Relaxed point defects in Y2C3N6 (C2/m)

Each is one defect in a periodic cell, named by the atoms that it adds and removes. Nearby atoms may have rearranged, and its site needn't be the most stable one. Unless it was free, the lattice is the bulk crystal's, which may come from another functional.

One interstitial Li atom (C18LiN36Y12), relaxed in r2SCAN with the lattice free:
67
Lattice="6.6172 5.6651 5.1747 -6.6172 5.6651 -5.1747 -1.0583 0 10.4188" pbc="T T T"
N -6.581 5.663 -3.973
Y -5.015 5.663 -2.243
N -2.492 5.663 -1.723
C -2.367 5.663 -0.492
C -0.002 3.602 0.002
C -0.002 7.724 0.002
C -4.725 3.797 0.49
C -4.725 7.528 0.49
N -2.336 1.889 0.712
N -2.203 5.663 0.709
N -2.336 9.436 0.712
N 0.056 3.658 1.219
N -7.102 5.663 1.237
N 0.056 7.667 1.219
N -4.593 3.796 1.723
N -4.593 7.53 1.723
Y -2.138 3.763 2.256
Y -2.138 7.563 2.256
Y 1.622 3.76 2.977
Y -5.533 5.663 2.981
Y 1.622 7.565 2.977
N 4.082 3.783 3.447
N 4.082 7.542 3.447
N -3.047 5.663 3.481
N -0.561 3.756 3.976
N -0.561 7.569 3.976
N 1.81 1.865 4.461
N 1.79 5.663 4.469
N 1.81 9.46 4.461
C 4.204 3.78 4.681
C -2.921 5.663 4.714
C 4.204 7.546 4.681
C -0.528 3.757 5.199
C -0.528 7.568 5.199
C -0.526 11.328 5.189
C -5.261 3.778 5.7
C 1.866 5.663 5.674
C -5.261 7.548 5.7
N -2.862 1.864 5.918
N -2.846 5.663 5.92
N -2.862 9.461 5.918
N -0.494 3.752 6.422
N -0.494 7.573 6.422
N -5.132 3.78 6.933
N 1.993 5.663 6.908
N -5.132 7.545 6.933
Y -2.682 3.752 7.406
Y 4.482 5.663 7.398
Y -2.682 7.573 7.406
Y 1.099 3.748 8.122
Y 1.099 7.577 8.122
N 3.541 3.792 8.656
N 3.541 7.533 8.656
N 6.051 5.663 9.141
N -1.116 3.705 9.194
N -1.116 7.62 9.194
N 1.271 1.89 9.67
N 1.097 5.663 9.681
N 1.271 9.436 9.67
Li -1.012 5.663 9.794
C 3.672 3.796 9.889
C 3.672 7.53 9.889
C -1.056 11.328 10.398
C 1.278 5.663 10.886
N 1.451 5.663 12.104
Y 3.962 5.663 12.621
N 5.528 5.663 14.351
